Relaxed structures: amorphous SiO2/HfO2 with an oxide layer of 50% Al and 50% Th

Each slab has the added oxide between SiO2 below and HfO2 above. Learned potentials melted, quenched and relaxed it. DFT then relaxed only its middle, for up to 12 steps.

A slab (Al4Hf24O110Si24Th4), relaxed in r2SCAN:
166
Lattice="10.5 0 0 0 10.5 0 0 0 29" pbc="T T F"
O 6.755 5.609 5.437
O 3.919 6.022 5.427
O 9.316 6.219 5.445
O 10.026 8.776 5.444
O 8.464 3.611 5.612
O 1.366 6.71 5.61
O 8.96 0.891 5.826
Si 8.218 5.173 6.011
Si 10.4 7.28 6.011
O 2.693 2.35 6.124
Si 5.292 5.45 6.111
O 5.055 3.831 6.178
O 0.951 0.298 6.291
Si 9.948 10.167 6.294
Si 8.991 2.382 6.531
Si 2.692 6.386 6.462
O 4.995 1.237 6.819
Si 4.161 2.634 6.796
O 0.071 2.704 6.803
Si 1.38 1.749 6.89
O 3.12 7.67 7.356
O 5.299 9.043 7.43
O 5.401 6.365 7.478
O 2.547 5.173 7.555
O 8.339 5.241 7.63
O 10.437 7.407 7.642
O 9.418 9.768 7.792
Si 5.199 0.071 7.945
O 8.08 2.36 7.884
Si 4.609 7.704 8.013
O 3.86 3.095 8.318
O 1.715 1.569 8.453
Si 9.597 8.398 8.642
O 6.625 0.3 8.652
O 3.906 0.121 8.923
Si 3.162 4.442 8.882
O 8.208 7.57 8.911
Si 8.342 5.941 9.07
Si 7.583 1.528 9.201
Si 2.864 1.193 9.479
O 4.881 7.584 9.579
O 1.746 4.137 9.656
O 9.687 5.333 9.743
O 6.916 5.615 9.792
O 4.254 5.118 9.874
O 10.431 8.669 9.979
O 8.757 0.913 10.092
O 6.718 2.578 10.097
Si 5.475 6.2 10.24
Si 0.25 4.244 10.376
O 10.091 2.838 10.705
O 2.673 1.472 10.971
Si 9.389 1.417 11.601
Si 0.002 8.982 11.579
Si 6.5 2.555 11.733
O 0.6 4.967 11.8
O 5.571 6.581 11.793
O 5.142 1.742 11.989
O 1.537 9.398 11.979
O 9.586 10.209 12.005
O 2.376 6.89 12.193
O 4.134 8.931 12.159
O 7.939 1.928 12.333
O 10.295 7.521 12.334
O 6.327 3.955 12.534
Al 3.505 1.806 12.555
Si 0.887 6.342 12.64
Si 2.711 8.471 12.671
O 0.027 1.739 12.847
Al 5.514 8.088 12.801
O 2.788 3.42 12.944
O 6.789 9.185 13.26
Th 4.367 5.073 13.462
Hf 0.71 3.453 13.645
O 3.146 0.822 13.952
O 9.387 4.077 14.135
O 0.946 5.7 14.103
O 4.91 7.14 14.156
O 2.418 8.474 14.259
O 6.051 1.085 14.637
Si 6.504 10.004 14.609
Th 1.08 0.104 14.79
Th 7.426 3.166 14.853
O 5.162 3.783 14.975
O 1.04 2.454 15.239
O 10.064 9.026 15.311
O 5.175 9.386 15.309
O 7.445 5.166 15.726
O 3.474 5.725 15.734
O 7.691 10.07 15.731
Hf 4.323 0.828 15.838
Th 9.652 5.751 15.866
Hf 3.856 7.853 15.857
O 8.083 7.508 16.247
O 3.422 2.523 16.279
Si 8.788 8.963 16.29
O 2.934 9.906 16.296
Al 4.128 4.184 16.446
O 8.718 2.68 16.613
O 0.809 0.623 16.962
O 0.7 4.559 16.959
O 5.268 7.533 17.341
Hf 1.528 2.588 17.365
O 0.132 7.187 17.4
O 5.497 4.535 17.532
O 5.343 0.662 17.611
Hf 6.908 6.195 17.682
O 2.688 7.812 17.692
O 8.899 9.505 17.824
O 2.924 4.157 18.004
O 8.553 5.038 18.076
Hf 1.709 5.973 18.158
Hf 1.917 9.909 18.221
Hf 7.123 0.022 18.365
Hf 8.955 3.139 18.508
O 2.69 1.297 18.61
O 7.853 7.424 18.917
O 0.306 2.716 18.969
O 7.761 1.671 19.069
Hf 4.378 7.779 19.205
Hf 9.728 7.752 19.187
Hf 4.494 4.389 19.294
O 3.587 9.647 19.337
Al 4.279 0.885 19.403
O 3.25 6.122 19.503
O 5.771 6.031 19.599
O 0.572 9.3 19.554
O 5.095 2.483 19.653
O 0.475 6.144 19.673
O 6.062 9.531 19.655
O 4.487 0.759 21.319
O 9.737 0.764 21.316
O 4.491 4.26 21.319
O 9.74 4.266 21.318
O 4.493 7.765 21.322
O 9.744 7.758 21.319
O 1.762 0.759 21.512
O 7.012 0.76 21.515
O 1.766 4.26 21.514
O 7.016 4.261 21.513
O 1.771 7.759 21.513
O 7.018 7.758 21.515
Hf 0.648 2.51 21.799
Hf 5.897 2.511 21.802
Hf 0.65 6.011 21.803
Hf 5.901 6.01 21.803
Hf 0.651 9.508 21.799
Hf 5.899 9.508 21.803
Hf 3.233 0.758 22.901
Hf 8.482 0.76 22.9
Hf 3.233 4.257 22.903
Hf 8.485 4.26 22.902
Hf 3.237 7.758 22.904
Hf 8.487 7.759 22.903
O 2.084 2.507 23.329
O 4.525 2.509 23.271
O 7.335 2.512 23.33
O 9.775 2.512 23.268
O 2.087 6.01 23.332
O 4.528 6.007 23.272
O 7.338 6.009 23.332
O 9.779 6.01 23.274
O 2.086 9.508 23.328
O 4.528 9.511 23.276
O 7.337 9.508 23.329
O 9.777 9.512 23.267

A slab (Al4Hf24O110Si24Th4), relaxed in r2SCAN:
166
Lattice="10.5 0 0 0 10.5 0 0 0 29" pbc="T T F"
O 10.09 9.16 5.185
O 9.346 1.275 5.269
O 10.116 6.56 5.254
O 9.196 4.045 5.4
O 2.081 8.043 5.494
Si 0.441 7.893 5.766
O 7.469 5.895 5.935
Si 9.087 5.543 6.045
Si 9.2 10.285 5.96
O 4.703 9.292 6.084
O 7.614 9.796 6.057
Si 9.341 2.633 6.189
O 4.55 5.86 6.241
O 5.853 1.203 6.251
Si 3.198 8.731 6.566
Si 6.062 10.117 6.596
O 5.995 3.833 6.712
Si 6.083 5.442 6.708
O 0.166 2.857 7.091
Si 6.465 2.39 7.194
O 8.076 2.392 7.169
O 2.293 9.936 7.16
Si 3.392 6.002 7.442
O 0.282 7.858 7.407
O 10.027 10.475 7.366
O 1.754 5.787 7.509
O 9.614 5.577 7.622
O 3.493 7.612 7.719
Si 1.002 10.329 8.06
O 6.267 6.156 8.151
Si 0.398 6.431 8.218
O 6.15 9.936 8.212
O 3.85 4.76 8.412
O 1.461 1.271 8.641
Si 0.568 2.601 8.633
O 6.029 2.026 8.711
Si 6.259 0.559 9.393
O 9.678 2.249 9.428
O 0.787 9.434 9.407
O 1.123 3.863 9.456
Si 6.601 5.745 9.741
O 0.469 6.417 9.793
Si 3.914 4.639 10.024
O 7.742 0.53 10.066
O 7.313 4.314 10.222
O 3.907 3.065 10.307
O 5.031 0.514 10.441
O 7.504 6.908 10.361
Si 1.11 5.096 10.516
O 5.173 5.545 10.498
Si 9.018 1.39 10.604
O 2.682 5.362 10.784
Si 0.19 9.455 10.906
O 9.32 8.608 11.06
Si 4.497 1.854 11.222
O 10.192 0.481 11.27
Si 7.182 3.455 11.616
Si 7.985 7.852 11.601
O 8.461 2.423 11.758
O 5.859 2.55 11.808
O 0.361 4.97 11.899
O 1.408 8.99 11.868
O 6.666 8.771 11.951
O 3.334 1.419 12.222
O 8.454 7.013 12.901
O 3.962 8.853 12.924
O 7.291 4.276 13.012
Si 2.365 8.489 13.102
Si 5.576 8.504 13.188
Al 1.072 5.516 13.379
O 2.174 6.898 13.368
O 5.607 6.913 13.425
Th 1.958 1.756 13.918
Al 6.519 5.568 13.915
O 1.118 3.883 14.158
O 9.991 1.057 14.251
O 1.734 9.31 14.398
O 6.18 9.374 14.421
Al 9.051 6.954 14.539
O 3.711 2.832 14.616
Th 8.563 2.61 14.827
O 0.073 6.07 14.783
O 7.822 5.808 15.148
O 5.432 4.865 15.164
O 9.092 8.619 15.185
O 6.896 1.607 15.579
Si 4.071 4.029 15.625
O 2.761 5.02 15.714
Hf 0.143 9.974 15.654
Al 0.853 4.713 15.84
O 1.408 1.088 16.019
Hf 7.322 9.408 16.061
O 10.166 3.447 16.304
O 6.558 7.721 16.549
Th 2.665 7.272 16.57
O 9.287 0.501 16.868
Hf 6.624 5.79 16.86
O 3.939 8.89 16.942
O 4.485 3.39 17.044
O 0.884 8.756 17.131
O 7.303 3.73 17.207
Hf 5.91 2.048 17.402
O 0.989 5.633 17.371
O 6.457 0.029 17.535
Hf 0.342 1.991 17.613
O 4.694 6.058 17.561
O 8.279 8.868 18.102
O 8.004 5.916 18.386
O 1.232 0.45 18.607
O 4.251 1.165 18.558
O 1.714 2.944 18.66
Th 4.891 9.313 18.847
O 9.362 2.148 18.949
O 2.431 7.358 18.908
Hf 8.226 0.345 19.032
O 6.936 2.05 19.117
Hf 8.106 3.817 19.128
Hf 1.026 8.95 19.167
Hf 1.063 5.639 19.362
Hf 4.757 5.726 19.527
O 10.287 7.294 19.546
Hf 2.622 1.444 19.588
O 6.025 7.343 19.589
Hf 8.187 7.583 19.55
O 6.288 4.534 19.918
O 9.907 4.589 19.922
O 2.948 4.899 19.972
O 2.858 9.819 19.991
O 6.752 9.835 20.032
O 9.79 9.83 19.976
O 1.182 0.768 21.598
O 4.693 0.763 21.602
O 8.193 0.768 21.6
O 1.177 6.016 21.595
O 4.693 6.013 21.597
O 8.181 6.019 21.598
O 1.182 3.492 21.789
O 4.685 3.487 21.786
O 8.183 3.491 21.791
O 1.188 8.743 21.784
O 4.69 8.74 21.79
O 8.189 8.741 21.795
Hf 2.934 4.606 22.076
Hf 6.434 4.61 22.081
Hf 9.931 4.611 22.079
Hf 2.939 9.859 22.081
Hf 6.441 9.858 22.084
Hf 9.938 9.863 22.082
Hf 1.183 2.026 23.18
Hf 4.686 2.025 23.181
Hf 8.185 2.025 23.181
Hf 1.185 7.276 23.175
Hf 4.687 7.272 23.178
Hf 8.187 7.273 23.182
O 2.936 0.734 23.549
O 2.935 5.983 23.541
O 6.442 0.735 23.553
O 9.938 0.734 23.555
O 2.934 3.175 23.606
O 6.431 3.176 23.61
O 9.933 3.177 23.608
O 6.436 5.983 23.554
O 9.932 5.984 23.55
O 2.936 8.423 23.607
O 6.435 8.425 23.612
O 9.941 8.426 23.608

A slab (Al4Hf24O110Si24Th4), relaxed in r2SCAN:
166
Lattice="10.5 0 0 0 10.5 0 0 0 29" pbc="T T F"
O 8.869 8.301 5.287
O 10.175 5.834 5.408
O 0.759 0.532 5.544
O 6.502 7.397 5.534
O 6.655 10.052 5.537
O 0.396 3.266 5.59
O 6.299 2.237 5.673
O 8.28 4 5.688
O 0.887 8.255 5.849
Si 7.415 8.677 5.931
Si 10.03 7.358 5.975
Si 9.808 4.388 6.083
O 5.803 4.938 6.086
Si 6.811 3.659 6.28
Si 0.844 1.93 6.395
Si 6.358 0.833 6.518
Si 0.954 9.727 6.53
Si 6.037 6.415 6.729
O 2.39 1.992 6.958
O 4.859 0.7 7.234
O 2.43 9.941 7.198
O 7.738 0.859 7.417
O 4.779 7.23 7.371
O 9.678 7.114 7.538
O 10.222 1.77 7.595
O 7.6 8.695 7.574
O 10.159 9.803 7.552
Si 3.263 0.778 7.669
O 9.866 4.404 7.697
O 6.827 3.411 7.877
O 7.197 6.24 7.888
Si 9.21 0.554 8.064
Si 8.287 7.394 8.306
O 2.878 5.903 8.439
O 4.265 3.652 8.695
Si 3.914 7.117 8.714
O 1.5 3.876 9.12
O 3.395 0.874 9.238
Si 5.802 3.355 9.181
Si 10.401 4.169 9.21
Si 2.979 4.489 9.26
O 2.944 8.227 9.495
O 9.239 0.476 9.663
O 5.521 9.778 9.675
O 5.851 1.841 9.765
O 5.118 6.986 9.825
O 8.444 7.577 9.907
Si 4.811 0.648 10.047
O 9.736 2.973 10.076
O 9.993 5.479 10.067
Al 6.004 8.322 10.407
O 5.968 4.308 10.5
O 1.22 1.343 10.569
Si 10.089 1.49 10.631
O 0.613 7.721 10.569
O 3.341 4.664 10.827
Si 9.744 6.892 10.785
Si 2.119 8.181 10.911
Si 2.37 0.702 11.535
O 4.026 0.704 11.486
Si 4.769 4.476 11.638
O 1.933 9.635 11.623
O 6.509 8.738 11.947
O 9.588 1.114 12.109
O 2.859 7.344 12.087
O 9.353 6.896 12.324
O 4.909 5.809 12.55
O 4.644 3.203 12.605
O 2.148 1.326 13.009
O 8.018 3.425 13.173
Si 3.868 6.825 13.27
Si 6.103 9.037 13.447
Al 8.82 1.93 13.453
O 4.846 8.029 13.868
O 5.747 0.026 13.973
Th 0.597 0.103 14.343
O 10.354 2.242 14.316
Hf 9.032 7.035 14.309
Th 3.933 2.121 14.372
O 7.341 5.816 14.358
O 7.368 8.49 14.376
O 8.358 0.643 14.545
Si 8.075 4.367 14.474
O 3.08 6.302 14.565
O 9.689 4.89 14.744
O 10.336 8.475 14.894
O 2.065 3.654 15.247
O 2.615 0.295 15.441
Al 0.305 3.543 15.359
O 4.74 4.208 15.386
O 7.605 3.493 15.718
Hf 6.876 0.304 15.822
O 5.47 1.722 16.096
Th 6.243 7.347 16.178
Hf 3.086 5.1 16.252
O 8.711 7.031 16.341
O 0.038 0.078 16.498
O 5.23 9.409 16.469
Hf 5.974 3.591 16.887
O 0.008 2.831 16.965
Hf 9.826 8.64 17.032
O 7.73 9.316 17
O 4.137 6.743 17.203
Th 3.192 9.596 17.345
O 6.68 5.49 17.352
O 7.971 1.395 17.457
O 1.386 5.344 17.629
O 1.182 8.148 17.614
Al 9.794 1.187 17.657
O 3.982 3.874 17.713
O 3.487 0.781 18.739
Hf 0.314 3.755 18.747
O 8.49 4.017 18.697
O 6.337 7.821 18.701
O 9.531 10.102 18.706
O 9.08 7.672 18.811
O 5.96 2.856 18.866
Hf 7.97 5.913 18.892
Hf 1.373 6.795 19.118
Hf 7.735 9.273 19.052
Hf 4.601 6.779 19.233
O 9.879 1.999 19.285
Hf 7.778 2.181 19.318
Hf 3.894 2.6 19.288
O 3.168 8.215 19.253
O 2.036 3.115 19.396
O 10.199 5.545 19.707
O 6.697 0.323 19.77
O 2.942 5.684 19.781
O 6.244 5.547 19.859
O 4.616 1.647 21.376
O 1.113 1.652 21.376
O 8.121 1.651 21.38
O 1.116 6.902 21.388
O 4.618 6.897 21.385
O 8.124 6.9 21.384
O 1.12 4.375 21.584
O 4.616 4.371 21.574
O 8.121 4.374 21.579
O 1.12 9.622 21.576
O 4.621 9.62 21.57
O 8.124 9.623 21.574
Hf 2.871 0.237 21.856
Hf 6.372 0.238 21.859
Hf 9.872 0.242 21.862
Hf 2.869 5.489 21.872
Hf 6.369 5.488 21.865
Hf 9.87 5.491 21.873
Hf 1.118 2.9 22.966
Hf 4.617 2.9 22.961
Hf 8.119 2.902 22.966
Hf 1.121 8.156 22.971
Hf 4.622 8.154 22.966
Hf 8.123 8.154 22.967
O 2.866 1.606 23.327
O 6.368 1.607 23.332
O 9.868 1.609 23.337
O 2.871 6.861 23.342
O 6.374 6.858 23.337
O 9.87 6.861 23.346
O 2.87 4.048 23.399
O 6.365 4.048 23.389
O 9.868 4.051 23.398
O 2.874 9.303 23.39
O 6.372 9.3 23.388
O 9.872 9.305 23.394

A slab (Al4Hf24O110Si24Th4), relaxed in r2SCAN:
166
Lattice="10.5 0 0 0 10.5 0 0 0 29" pbc="T T F"
O 4.819 0.511 5.235
O 2.461 5.691 5.399
O 5.513 8.206 5.387
O 7.657 6.452 5.54
O 1.726 8.403 5.502
O 7.354 10.024 5.503
O 10.147 10.12 5.475
O 2.208 0.648 5.563
O 3.628 3.132 5.589
O 5.112 5.533 5.576
O 10.402 6.494 5.769
Si 5.764 9.775 5.83
Si 3.611 1.467 5.912
Si 3.704 4.766 6.001
Si 6.106 6.777 5.979
Si 1.471 6.856 6.036
Si 1.202 9.896 5.982
Si 8.765 9.824 6.319
Si 8.962 6.721 6.511
O 8.879 8.307 6.916
O 5.441 9.821 7.437
O 8.666 0.412 7.509
O 3.866 1.414 7.512
O 3.632 4.993 7.622
O 1.766 6.825 7.645
O 6.324 6.992 7.584
O 1.096 9.805 7.586
O 8.414 3.063 7.657
O 8.94 5.704 7.79
Si 5.03 0.634 8.329
Si 7.987 1.631 8.306
O 6.371 1.542 8.379
Si 3.048 6.274 8.467
Si 8.961 4.293 8.587
O 4.09 7.516 8.665
O 0.04 3.918 8.948
Si 5.624 7.044 9.045
Si 1.153 9.707 9.191
O 4.672 0.196 9.849
O 2.151 0.337 9.8
O 2.318 5.574 9.756
O 10.201 10.106 9.77
O 8.415 1.763 9.887
O 8.116 4.546 9.893
O 5.359 5.707 9.941
O 1.568 8.294 9.863
Si 1.079 4.512 10.046
O 6.477 7.996 10.018
O 1.787 3.204 10.665
Si 3.378 0.205 10.823
O 0.232 5.48 11.072
O 8.255 9.329 11.199
Al 8.986 5.082 11.28
Si 7.443 7.961 11.316
Si 9.722 9.96 11.295
O 4.267 3.852 11.364
Si 8.398 2.159 11.46
Si 4.837 5.364 11.463
O 8.275 6.632 11.603
Si 2.936 3.061 11.798
O 3.438 1.485 11.871
Th 1.731 7.428 11.852
O 3.189 9.506 11.924
O 9.487 0.954 11.993
O 3.713 6.43 11.975
O 9.105 3.503 12.062
O 0.205 9.099 12.231
O 7.007 2.023 12.256
O 6.048 5.32 12.547
O 6.581 8.209 12.705
O 2.377 3.615 13.165
O 5.314 10.346 13.609
O 1.502 0.925 13.671
Si 6.621 9.435 13.809
Hf 3.155 10.445 13.855
O 0.693 5.797 14.001
O 8.889 7.348 14.102
O 7.804 10.476 14.108
Th 6.252 2.039 14.349
Th 10.009 1.095 14.358
Th 6.905 6.162 14.352
Al 1.472 4.216 14.481
O 2.236 8.923 14.733
Si 9.95 6.431 14.852
O 3.996 1.358 15.146
O 6.501 8.418 15.092
O 8.283 2.467 15.159
O 0.293 3.112 15.239
O 5.681 4.224 15.254
O 8.925 5.248 15.363
O 2.577 4.494 15.791
O 0.117 7.272 16.117
Al 1.132 8.797 16.08
O 5.224 6.73 16.271
O 0.238 10.346 16.285
Hf 9.176 3.587 16.646
Si 5.733 8.282 16.566
O 4.689 9.479 16.596
Hf 4.407 4.821 16.685
O 6.319 1.539 16.918
Hf 4.42 0.951 17.061
O 3.575 3.025 17.547
Al 1.864 3.874 17.473
O 7.672 4.42 17.58
O 0.21 4.684 17.563
O 6.899 8.411 17.65
O 1.558 8.391 17.728
O 2.56 5.609 17.914
O 8.972 1.869 17.998
O 1.26 2.214 17.984
Hf 0.033 0.592 18.201
Hf 0.403 6.629 18.195
O 3.069 0.101 18.28
O 5.174 5.175 18.62
O 9.621 9.467 18.84
Hf 6.896 1.852 18.886
O 9.043 6.669 18.879
O 4.886 1.636 19.123
Hf 7.295 5.409 19.259
Hf 2.849 1.955 19.427
O 4.024 7.662 19.386
Hf 7.878 8.749 19.361
Hf 2.587 8.941 19.367
Hf 3.5 5.768 19.625
O 7.028 0.073 19.775
O 2.244 3.832 19.811
O 1.364 0.313 19.926
O 1.473 7.108 19.904
O 6.897 3.577 19.969
O 6.714 7.18 20.016
O 2.782 1.935 21.561
O 8.035 1.936 21.579
O 2.778 5.434 21.561
O 8.03 5.439 21.578
O 2.784 8.948 21.562
O 8.039 8.945 21.579
O 0.253 1.936 21.765
O 5.509 1.938 21.771
O 0.25 5.435 21.762
O 5.504 5.439 21.765
O 0.255 8.937 21.767
O 5.51 8.94 21.77
Hf 1.37 0.188 22.047
Hf 1.366 3.686 22.045
Hf 1.365 7.186 22.044
Hf 6.624 0.189 22.064
Hf 6.62 3.688 22.061
Hf 6.619 7.189 22.062
Hf 4.028 5.437 23.149
Hf 4.029 1.937 23.152
Hf 9.287 1.933 23.162
Hf 9.284 5.434 23.161
Hf 4.032 8.941 23.15
Hf 9.289 8.936 23.162
O 2.739 0.192 23.523
O 7.993 0.188 23.541
O 2.735 3.689 23.518
O 7.989 3.687 23.535
O 2.736 7.19 23.513
O 7.989 7.188 23.535
O 5.179 0.188 23.584
O 10.436 0.185 23.582
O 5.175 3.69 23.579
O 10.432 3.684 23.58
O 5.174 7.188 23.581
O 10.432 7.182 23.577

A slab (Al4Hf24O110Si24Th4), relaxed in r2SCAN:
166
Lattice="10.5 0 0 0 10.5 0 0 0 29" pbc="T T F"
O 3.032 5.545 5.194
O 1.016 7.548 5.228
O 3.666 2.724 5.271
O 10.329 9.98 5.419
O 8.821 7.913 5.495
O 6.169 8.656 5.619
O 4.324 0.111 5.655
O 1.853 0.997 5.802
O 9.912 2.078 5.915
O 6.963 6.157 5.859
Si 2.386 6.914 5.876
O 3.54 8.05 5.856
Si 10.304 8.427 5.897
Si 3.625 4.202 5.96
Si 3.38 1.358 6.122
Si 0.332 0.782 6.238
Si 7.364 7.682 6.162
Si 4.714 9.126 6.2
O 7.902 3.769 6.347
O 5.187 4.408 6.328
O 10.488 4.592 6.639
Si 6.7 4.818 6.705
Si 9.413 3.357 6.783
O 2.556 3.998 7.184
O 1.871 6.428 7.36
O 10.494 8.426 7.527
Si 1.29 4.928 7.595
O 3.558 1.579 7.729
O 0.295 0.471 7.841
O 7.48 7.823 7.762
O 4.841 9.188 7.801
O 9.469 2.91 8.343
O 6.757 5.049 8.316
Si 10.331 9.633 8.617
O 4.723 3.605 8.943
O 8.796 9.762 9.033
Si 3.638 2.288 9.13
O 0.804 4.661 9.101
Si 7.552 8.73 9.106
Si 4.799 9.9 9.329
Si 0.393 3.107 9.396
O 2.004 2.49 9.521
Si 5.899 4.525 9.6
O 6.383 9.729 9.599
O 4.356 0.937 9.823
O 0.824 9.509 9.872
O 5.19 5.769 10.336
O 7.801 7.697 10.318
O 3.981 8.931 10.353
O 10.232 2.888 10.826
O 6.607 3.729 10.871
Si 0.597 9.615 11.477
O 9.811 8.676 11.735
Si 8.348 8.024 11.793
O 0.119 0.576 11.947
Si 3.597 8.791 11.927
O 6.534 0.981 12.021
O 2.035 9.241 12.147
Si 10.265 2.117 12.248
Al 7.056 2.618 12.177
Th 4.811 5.347 12.427
O 8.416 6.571 12.499
O 3.795 7.304 12.52
O 3.232 3.864 12.649
O 7.277 8.945 12.64
O 4.664 9.724 12.82
O 8.744 2.336 12.857
Si 6.255 10.206 12.922
O 0.904 2.674 13.24
O 6.152 3.389 13.548
Si 2.474 2.871 13.694
O 3.233 1.46 13.863
Si 9.243 6.396 13.898
O 10.281 7.602 14.049
O 9.947 4.977 14.074
O 6.477 0.079 14.521
O 4.989 5.299 14.84
O 8.074 6.535 15.043
O 2.333 3.69 15.141
Si 5.719 3.838 15.101
O 9.934 0.368 15.235
Th 3.989 0.063 15.421
Th 8.377 1.789 15.374
Al 0.783 7.972 15.405
O 1.857 9.405 15.429
O 5.172 8.357 15.517
O 1.896 6.577 15.577
Hf 0.513 4.59 15.738
O 7.191 3.979 15.807
O 4.811 2.742 15.888
O 9.958 2.967 16.114
Hf 3.841 6.782 16.055
Th 7.45 8.61 16.067
Al 0.902 0.223 16.179
O 2.284 1.335 16.401
Al 8.053 5.412 16.543
O 9.905 8.355 16.544
O 9.829 5.623 16.953
O 7.628 0.333 17.108
Hf 3.001 3.1 17.16
O 6.933 6.702 17.187
O 3.949 5.303 17.374
O 3.505 8.093 17.472
O 1.434 4.252 17.626
O 4.451 0.153 17.884
O 0.551 10.35 17.889
O 7.805 4.725 18.208
Hf 10.141 8.435 18.517
O 7.824 8.646 18.468
O 4.381 3.215 18.705
O 1.222 7.31 18.724
O 2.329 1.917 19.033
Hf 7.705 0.146 19.114
O 9.193 1.773 19.118
Hf 0.575 5.487 19.091
Hf 4.176 8.873 19.079
Hf 7.329 6.58 19.182
Hf 4.313 5.215 19.331
O 6.483 1.846 19.37
O 9.323 6.797 19.412
O 5.281 7.117 19.364
Hf 0.615 1.022 19.461
Hf 4.404 1.357 19.486
Hf 7.896 3.33 19.533
O 2.7 9.921 19.949
O 5.852 9.925 19.915
O 9.607 9.9 19.941
O 9.644 4.269 20.016
O 6.198 4.698 20.01
O 2.445 4.919 19.957
O 0.769 0.717 21.572
O 4.276 0.718 21.567
O 7.779 0.713 21.576
O 0.765 5.964 21.573
O 4.275 5.963 21.569
O 7.771 5.963 21.572
O 0.769 3.439 21.761
O 4.272 3.442 21.762
O 7.77 3.435 21.762
O 0.774 8.692 21.764
O 4.278 8.693 21.752
O 7.78 8.688 21.764
Hf 2.52 4.56 22.054
Hf 6.024 4.56 22.056
Hf 9.519 4.558 22.054
Hf 2.527 9.811 22.05
Hf 6.03 9.811 22.051
Hf 9.526 9.811 22.062
Hf 4.273 7.228 23.146
Hf 0.772 1.975 23.153
Hf 4.274 1.976 23.151
Hf 7.772 1.974 23.157
Hf 0.77 7.225 23.153
Hf 7.773 7.223 23.154
O 2.528 0.687 23.518
O 6.024 0.687 23.52
O 9.527 0.686 23.533
O 2.521 5.939 23.518
O 6.024 5.938 23.525
O 9.521 5.934 23.525
O 2.521 3.128 23.581
O 6.021 3.129 23.586
O 9.52 3.127 23.582
O 2.527 8.378 23.575
O 6.021 8.379 23.576
O 9.524 8.376 23.589
